Relaxed structures: Pm-3m SrTiO3(100) on P4mm BaTiO3(110)

3 cells of SrTiO3(100) on 2 of BaTiO3(110), with [010] along [001]; the film is strained by +3.5% and −3.9% in the plane and +0.4% along its normal. The learned potential PET-MAD placed the film on the substrate, for up to three pairs of terminations. DFT then relaxed up to 6 Å on each side of the interface, with the rest of the substrate held and the rest of the film rigid, and the same atoms of each slab alone.

The interface (14 Ba, 87 O, 15 Sr and 29 Ti atoms), relaxed in r2SCAN+rVV10:
145
Lattice="4.0379 0 0 0 11.2463 0 0 0 51.84" pbc="T T F"
O 1.973 1.396 6.579
O 1.973 7.019 6.579
Ba 4.036 5.618 7.601
Ba 4.036 11.241 7.601
Ti 2.059 2.592 7.843
O 3.964 2.929 7.762
Ti 2.059 8.215 7.843
O 3.964 8.552 7.762
O 1.956 4.353 9.086
O 1.956 9.976 9.086
O 1.985 1.456 9.25
O 1.985 7.079 9.25
Ba 0.016 2.79 10.599
Ti 2.103 5.542 10.556
O 3.947 5.612 10.554
Ba 0.016 8.413 10.599
Ti 2.103 11.165 10.556
O 3.947 11.236 10.554
O 1.974 1.406 11.982
O 1.974 4.217 11.982
O 1.974 7.029 11.982
O 1.974 9.841 11.982
Ba 0.013 0 13.387
Ti 2.087 2.812 13.387
O 3.953 2.812 13.387
Ba 0.013 5.623 13.387
Ti 2.087 8.435 13.387
O 3.953 8.435 13.387
O 1.974 1.406 14.793
O 1.974 4.217 14.793
O 1.974 7.029 14.793
O 1.974 9.841 14.793
Ti 2.087 0 16.199
O 3.953 0 16.199
Ba 0.013 2.812 16.199
Ti 2.087 5.623 16.199
O 3.953 5.623 16.199
Ba 0.013 8.435 16.199
O 1.974 1.406 17.605
O 1.974 4.217 17.605
O 1.974 7.029 17.605
O 1.974 9.841 17.605
Ba 0.013 0 19.011
Ti 2.087 2.812 19.011
O 3.953 2.812 19.011
Ba 0.013 5.623 19.011
Ti 2.087 8.435 19.011
O 3.953 8.435 19.011
O 1.974 1.427 20.389
O 1.972 4.232 20.442
O 1.966 7.051 20.429
O 1.975 9.847 20.415
Ba 0.018 2.817 21.733
O 3.944 0.004 21.833
O 3.928 5.641 21.848
Ti 2.093 5.663 21.849
Ti 2.111 11.163 21.829
Ba 0.021 8.434 21.853
O 1.972 1.439 23.16
O 1.966 9.884 23.219
O 1.925 4.341 23.32
O 1.952 7.033 23.252
Ti 2.108 2.751 24.376
O 3.931 2.921 24.488
O 3.93 8.428 24.573
Ti 2.136 8.42 24.676
Ba 4.018 5.648 24.778
Ba 4.02 0.025 24.919
O 1.912 1.712 25.898
O 1.978 9.849 25.922
O 1.99 7.032 26.069
O 1.97 4.274 27.123
Ti 1.729 2.374 27.623
Ti 1.841 6.004 27.617
O 3.999 2.402 27.837
O 0.001 6.147 27.777
Ti 1.801 9.981 27.769
O 4.012 9.741 27.869
O 1.903 0.458 28.134
Sr 3.889 0.523 29.634
O 1.955 2.595 29.63
Sr 3.885 4.232 29.631
O 1.998 6.139 29.553
O 1.984 9.456 29.632
Sr 3.943 7.925 29.708
O 2.032 0.448 31.421
Ti 1.856 2.355 31.541
O 4.035 2.332 31.59
O 2.084 4.23 31.632
O 0.016 6.073 31.567
Ti 1.869 6.08 31.599
O 0.007 9.831 31.584
Ti 1.863 9.806 31.563
O 2.079 7.93 31.685
Sr 3.962 0.454 33.53
O 1.943 2.328 33.53
Sr 3.962 4.202 33.53
O 1.943 6.077 33.53
Sr 3.962 7.951 33.53
O 1.943 9.825 33.53
O 1.943 0.454 35.489
Ti 1.943 2.328 35.489
O 3.962 2.328 35.489
O 1.943 4.202 35.489
Ti 1.943 6.077 35.489
O 3.962 6.077 35.489
O 1.943 7.951 35.489
Ti 1.943 9.825 35.489
O 3.962 9.825 35.489
Sr 3.962 0.454 37.448
O 1.943 2.328 37.448
Sr 3.962 4.202 37.448
O 1.943 6.077 37.448
Sr 3.962 7.951 37.448
O 1.943 9.825 37.448
O 1.943 0.454 39.407
Ti 1.943 2.328 39.407
O 3.962 2.328 39.407
O 1.943 4.202 39.407
Ti 1.943 6.077 39.407
O 3.962 6.077 39.407
O 1.943 7.951 39.407
Ti 1.943 9.825 39.407
O 3.962 9.825 39.407
Sr 3.994 0.453 41.303
O 1.923 2.328 41.346
Sr 3.994 4.202 41.303
O 1.923 6.077 41.346
Sr 3.994 7.95 41.303
O 1.923 9.825 41.346
O 1.839 0.452 43.298
O 3.897 2.325 43.33
O 1.839 4.201 43.298
O 3.897 6.074 43.33
O 1.839 7.949 43.298
O 3.897 9.822 43.33
Ti 2.014 2.324 43.361
Ti 2.014 6.072 43.361
Ti 2.014 9.821 43.361
Sr 4.033 0.448 45.078
Sr 4.033 4.197 45.078
Sr 4.033 7.946 45.078
O 1.892 2.328 45.268
O 1.892 6.077 45.268
O 1.892 9.826 45.268

The strained slab of Pm-3m SrTiO3(100) alone (45 O, 15 Sr and 15 Ti atoms), relaxed in r2SCAN+rVV10:
75
Lattice="4.0379 0 0 0 11.2463 0 0 0 32" pbc="T T F"
O 2.065 0.447 7.128
O 2.064 4.195 7.131
O 2.064 7.944 7.131
O 0.043 2.321 7.403
Ti 1.829 2.321 7.366
O 0.043 6.07 7.402
Ti 1.829 6.07 7.366
O 0.043 9.819 7.403
Ti 1.829 9.82 7.366
Sr 3.879 0.447 9.137
Sr 3.879 4.196 9.135
Sr 3.879 7.945 9.135
O 2.001 2.32 9.22
O 2.001 6.07 9.22
O 2.001 9.82 9.22
O 2.089 0.447 11.182
O 0.02 2.321 11.19
Ti 1.854 2.321 11.196
O 2.089 4.196 11.181
O 0.02 6.07 11.19
Ti 1.854 6.07 11.196
O 2.089 7.944 11.181
O 0.02 9.819 11.19
Ti 1.854 9.819 11.196
Sr 3.962 0.447 13.139
O 1.943 2.321 13.139
Sr 3.962 4.195 13.139
O 1.943 6.07 13.139
Sr 3.962 7.944 13.139
O 1.943 9.819 13.139
O 1.943 0.447 15.098
Ti 1.943 2.321 15.098
O 3.962 2.321 15.098
O 1.943 4.195 15.098
Ti 1.943 6.07 15.098
O 3.962 6.07 15.098
O 1.943 7.944 15.098
Ti 1.943 9.819 15.098
O 3.962 9.819 15.098
Sr 3.962 0.447 17.057
O 1.943 2.321 17.057
Sr 3.962 4.195 17.057
O 1.943 6.07 17.057
Sr 3.962 7.944 17.057
O 1.943 9.819 17.057
O 1.943 0.447 19.016
Ti 1.943 2.321 19.016
O 3.962 2.321 19.016
O 1.943 4.195 19.016
Ti 1.943 6.07 19.016
O 3.962 6.07 19.016
O 1.943 7.944 19.016
Ti 1.943 9.819 19.016
O 3.962 9.819 19.016
Sr 3.993 0.446 20.911
Sr 3.993 4.195 20.911
Sr 3.993 7.944 20.911
O 1.923 2.321 20.955
O 1.923 6.07 20.955
O 1.923 9.819 20.955
O 1.839 0.445 22.906
O 3.897 2.318 22.938
O 1.839 4.194 22.906
O 3.897 6.067 22.938
O 1.839 7.942 22.906
O 3.897 9.816 22.938
Ti 2.014 2.317 22.97
Ti 2.014 6.065 22.97
Ti 2.014 9.814 22.97
Sr 4.032 0.441 24.687
Sr 4.032 4.19 24.687
Sr 4.032 7.939 24.687
O 1.892 2.321 24.877
O 1.892 6.07 24.877
O 1.892 9.819 24.877

The interface (14 Ba, 87 O, 15 Sr and 29 Ti atoms), relaxed in r2SCAN+rVV10:
145
Lattice="4.0379 0 0 0 11.2463 0 0 0 53.76" pbc="T T F"
O 1.973 1.396 7.3
O 1.973 7.019 7.3
Ba 4.036 5.618 8.322
Ba 4.036 11.241 8.322
O 3.964 2.929 8.483
O 3.964 8.552 8.483
Ti 2.059 2.592 8.564
Ti 2.059 8.215 8.564
O 1.956 4.353 9.807
O 1.956 9.976 9.807
O 1.985 1.456 9.971
O 1.985 7.079 9.971
Ba 0.016 2.79 11.32
Ti 2.103 5.542 11.277
O 3.947 5.612 11.275
Ba 0.016 8.413 11.32
Ti 2.103 11.165 11.277
O 3.947 11.236 11.275
O 1.974 1.406 12.703
O 1.974 4.217 12.703
O 1.974 7.029 12.703
O 1.974 9.841 12.703
Ba 0.013 0 14.108
Ti 2.087 2.812 14.108
O 3.953 2.812 14.108
Ba 0.013 5.623 14.108
Ti 2.087 8.435 14.108
O 3.953 8.435 14.108
O 1.974 1.406 15.514
O 1.974 4.217 15.514
O 1.974 7.029 15.514
O 1.974 9.841 15.514
Ti 2.087 0 16.92
O 3.953 0 16.92
Ba 0.013 2.812 16.92
Ti 2.087 5.623 16.92
O 3.953 5.623 16.92
Ba 0.013 8.435 16.92
O 1.974 1.406 18.326
O 1.974 4.217 18.326
O 1.974 7.029 18.326
O 1.974 9.841 18.326
Ba 0.013 0 19.732
Ti 2.087 2.812 19.732
O 3.953 2.812 19.732
Ba 0.013 5.623 19.732
Ti 2.087 8.435 19.732
O 3.953 8.435 19.732
O 1.968 1.434 21.13
O 1.969 7.074 21.094
O 1.972 4.222 21.181
O 1.977 9.871 21.183
Ba 0.012 2.839 22.532
O 3.936 5.636 22.547
Ba 0.012 8.428 22.474
Ti 2.107 11.214 22.547
O 3.938 0.034 22.572
Ti 2.108 5.558 22.599
O 1.979 7.137 23.804
O 1.981 1.507 23.878
O 1.946 4.403 24.09
O 1.939 10.054 24.081
Ti 2.077 8.331 25.131
Ti 2.062 2.662 25.244
O 3.947 8.573 25.219
O 3.948 2.966 25.35
Ba 4.019 0.032 25.608
Ba 4.013 5.718 25.815
O 1.953 7.21 26.512
O 1.959 1.487 26.583
O 4.007 5.546 28.567
O 4.005 9.726 28.644
O 3.999 1.969 28.832
Sr 1.925 0.23 28.922
Sr 1.912 3.749 28.914
Sr 1.949 7.634 28.864
O 0.022 7.613 30.472
O 2.032 5.729 30.591
Ti 3.906 5.723 30.578
O 2.029 9.498 30.632
Ti 3.914 9.519 30.571
O 2.017 2.001 30.747
Ti 3.922 1.989 30.688
O 0.053 3.874 30.728
O 0.047 0.119 30.802
O 3.998 5.799 32.579
Sr 1.938 7.627 32.644
O 3.999 9.415 32.606
Sr 1.944 0.103 32.672
O 4.001 2.017 32.673
Sr 1.937 3.868 32.671
O 3.982 0.117 34.568
O 1.964 1.991 34.568
Ti 3.982 1.991 34.568
O 3.982 3.866 34.568
O 1.964 5.74 34.568
Ti 3.982 5.74 34.568
O 3.982 7.615 34.568
O 1.964 9.489 34.568
Ti 3.982 9.489 34.568
Sr 1.964 0.117 36.526
O 3.982 1.991 36.526
Sr 1.964 3.866 36.526
O 3.982 5.74 36.526
Sr 1.964 7.615 36.526
O 3.982 9.489 36.526
O 3.982 0.117 38.486
O 1.964 1.991 38.486
Ti 3.982 1.991 38.486
O 3.982 3.866 38.486
O 1.964 5.74 38.486
Ti 3.982 5.74 38.486
O 3.982 7.615 38.486
O 1.964 9.489 38.486
Ti 3.982 9.489 38.486
Sr 1.964 0.117 40.444
O 3.982 1.991 40.444
Sr 1.964 3.866 40.444
O 3.982 5.74 40.444
Sr 1.964 7.615 40.444
O 3.982 9.489 40.444
O 0.093 0.117 42.4
O 2.062 1.991 42.394
Ti 3.891 1.993 42.382
O 0.093 3.866 42.4
O 2.062 5.74 42.394
Ti 3.891 5.741 42.382
O 0.093 7.614 42.4
O 2.062 9.489 42.394
Ti 3.891 9.49 42.382
Sr 1.873 0.118 44.44
O 0.001 1.991 44.356
Sr 1.873 3.867 44.44
O 0.001 5.74 44.356
Sr 1.873 7.615 44.44
O 0.001 9.489 44.356
O 2.077 1.993 46.183
Ti 3.863 1.993 46.21
O 2.077 5.742 46.183
Ti 3.863 5.742 46.21
O 2.077 9.49 46.183
Ti 3.863 9.49 46.21
O 0.062 0.117 46.455
O 0.062 3.866 46.455
O 0.062 7.615 46.455

The strained slab of Pm-3m SrTiO3(100) alone (45 O, 15 Sr and 15 Ti atoms), relaxed in r2SCAN+rVV10:
75
Lattice="4.0379 0 0 0 11.2463 0 0 0 32" pbc="T T F"
O 4.035 1.95 7.119
O 4.034 5.699 7.119
O 4.034 9.447 7.119
Sr 1.897 0.075 7.314
Sr 1.896 3.824 7.313
Sr 1.897 7.573 7.313
Ti 3.913 1.95 9.031
Ti 3.913 5.698 9.032
Ti 3.913 9.447 9.032
O 0.057 0.075 9.091
O 2.033 1.95 9.066
O 0.057 3.824 9.091
O 2.033 5.698 9.066
O 0.057 7.573 9.091
O 2.033 9.447 9.066
O 4.005 1.95 11.041
O 4.005 5.698 11.041
O 4.005 9.447 11.041
Sr 1.937 0.075 11.088
Sr 1.937 3.824 11.088
Sr 1.937 7.573 11.087
O 3.986 0.075 12.987
O 1.967 1.95 12.987
Ti 3.986 1.95 12.987
O 3.986 3.824 12.987
O 1.967 5.699 12.987
Ti 3.986 5.699 12.987
O 3.986 7.573 12.987
O 1.967 9.447 12.987
Ti 3.986 9.447 12.987
Sr 1.967 0.075 14.946
O 3.986 1.95 14.946
Sr 1.967 3.824 14.946
O 3.986 5.699 14.946
Sr 1.967 7.573 14.946
O 3.986 9.447 14.946
O 3.986 0.075 16.905
O 1.967 1.95 16.905
Ti 3.986 1.95 16.905
O 3.986 3.824 16.905
O 1.967 5.699 16.905
Ti 3.986 5.699 16.905
O 3.986 7.573 16.905
O 1.967 9.447 16.905
Ti 3.986 9.447 16.905
Sr 1.967 0.075 18.864
O 3.986 1.95 18.864
Sr 1.967 3.824 18.864
O 3.986 5.699 18.864
Sr 1.967 7.573 18.864
O 3.986 9.447 18.864
O 0.096 0.075 20.819
O 2.065 1.95 20.813
Ti 3.894 1.951 20.802
O 0.096 3.824 20.819
O 2.065 5.698 20.813
Ti 3.894 5.7 20.802
O 0.096 7.573 20.819
O 2.065 9.447 20.813
Ti 3.894 9.448 20.802
O 0.004 1.95 22.776
O 0.004 5.698 22.776
O 0.004 9.447 22.776
Sr 1.876 0.076 22.86
Sr 1.876 3.825 22.86
Sr 1.876 7.574 22.86
O 2.08 1.951 24.602
Ti 3.866 1.951 24.629
O 2.08 5.7 24.602
Ti 3.866 5.7 24.629
O 2.08 9.449 24.602
Ti 3.866 9.448 24.629
O 0.065 0.075 24.875
O 0.065 3.824 24.875
O 0.065 7.573 24.875
